Relaxed crystal structures

Cd3Te2Br2 (P42/nmc), relaxed in r2SCAN+rVV10:
{"group": "P4_2/nmc", "origin": 1, "cell": {"a": 4.636, "c": 21.255}, "sites": [["Cd", "2a", 0, 0, 0], ["Cd", "4c", 0, 0, 0.3496], ["Te", "4d", 0, 0.5, 0.0758], ["Br", "4d", 0, 0.5, 0.2874]]}

Cd3Te2Cl2 (P42/nmc), relaxed in r2SCAN+rVV10:
{"group": "P4_2/nmc", "origin": 1, "cell": {"a": 4.591, "c": 20.011}, "sites": [["Cd", "2a", 0, 0, 0], ["Cd", "4c", 0, 0, 0.3369], ["Te", "4d", 0, 0.5, 0.0817], ["Cl", "4d", 0, 0.5, 0.2794]]}

Cd3Te2Cl2 (C2/c), relaxed in r2SCAN+rVV10:
{"group": "C2/c", "cell": {"a": 6.51, "b": 6.513, "c": 19.93, "beta": 94.72}, "sites": [["Cd", "4e", 0, 0.1925, 0.25], ["Cd", "8f", 0.554, 0.1741, 0.4144], ["Te", "8f", 0.2799, 0.4313, 0.3319], ["Cl", "8f", 0.2483, 0.9936, 0.468]]}

Cd3Te2F2 (P42/nmc), relaxed in r2SCAN+rVV10:
{"group": "P4_2/nmc", "origin": 1, "cell": {"a": 4.264, "c": 19.137}, "sites": [["Cd", "2a", 0, 0, 0], ["Cd", "4c", 0, 0, 0.3111], ["Te", "4d", 0, 0.5, 0.0934], ["F", "4d", 0, 0.5, 0.2657]]}

Cd3Te2Cl2 (Amm2), relaxed in r2SCAN+rVV10:
{"group": "Amm2", "cell": {"a": 11.969, "b": 4.837, "c": 7.841}, "sites": [["Cd", "2a", 0, 0, 0], ["Cd", "4c", 0.302, 0, 0.3216], ["Te", "4c", 0.2346, 0, -0.0185], ["Cl", "2a", 0, 0, 0.34], ["Cl", "2b", 0.5, 0, 0.4367]]}

CdSiTe3 (C2221), relaxed in r2SCAN+rVV10:
{"group": "C222_1", "cell": {"a": 6.603, "b": 16.092, "c": 6.359}, "sites": [["Cd", "4b", 0, 0.2436, 0.25], ["Si", "4b", 0, 0.9241, 0.25], ["Te", "4a", 0.7649, 0, 0], ["Te", "8c", 0.2515, 0.8524, 0.0135]]}

CdSiTe3 (P42/mnm), relaxed in r2SCAN+rVV10:
{"group": "P4_2/mnm", "cell": {"a": 6.169, "c": 18.267}, "sites": [["Cd", "4d", 0, 0.5, 0.25], ["Si", "4e", 0, 0, 0.0868], ["Te", "4g", 0.2249, 0.7751, 0], ["Te", "8j", 0.2562, 0.2562, 0.1526]]}

CdSiTe3 (C2/m), relaxed in r2SCAN+rVV10:
{"group": "C2/m", "cell": {"a": 6.232, "b": 17.552, "c": 6.38, "beta": 97.97}, "sites": [["Cd", "4h", 0, 0.1951, 0.5], ["Si", "4g", 0, 0.0894, 0], ["Te", "4i", 0.7931, 0, 0.2096], ["Te", "8j", 0.2942, 0.1584, 0.2423]]}

CdSiTe3 (C2/m), no spin, relaxed in r2SCAN+rVV10:
{"group": "C2/m", "cell": {"a": 12.57, "b": 7.701, "c": 8.641, "beta": 127.14}, "sites": [["Cd", "4h", 0, 0.2475, 0.5], ["Si", "4i", 0.1442, 0, 0.211], ["Te", "4g", 0, 0.2509, 0], ["Te", "4i", 0.1913, 0, 0.5415], ["Te", "4i", 0.3401, 0, 0.2006]]}

CdSiTe3 (I-42d), relaxed in r2SCAN+rVV10:
{"group": "I-42d", "cell": {"a": 6.465, "c": 32.039}, "sites": [["Cd", "4a", 0, 0, 0], ["Cd", "4b", 0, 0, 0.5], ["Si", "8c", 0, 0, 0.1622], ["Te", "8d", 0.758, 0.25, 0.125], ["Te", "16e", 0.2482, 0.2584, 0.0517]]}

CdSiTe3 (R-3), relaxed in r2SCAN+rVV10:
{"group": "R-3", "cell": {"a": 6.982, "c": 21.579}, "sites": [["Cd", "6c", 0, 0, 0.3334], ["Si", "6c", 0, 0, 0.0542], ["Te", "18f", 0.342, 0.0005, 0.0896]]}
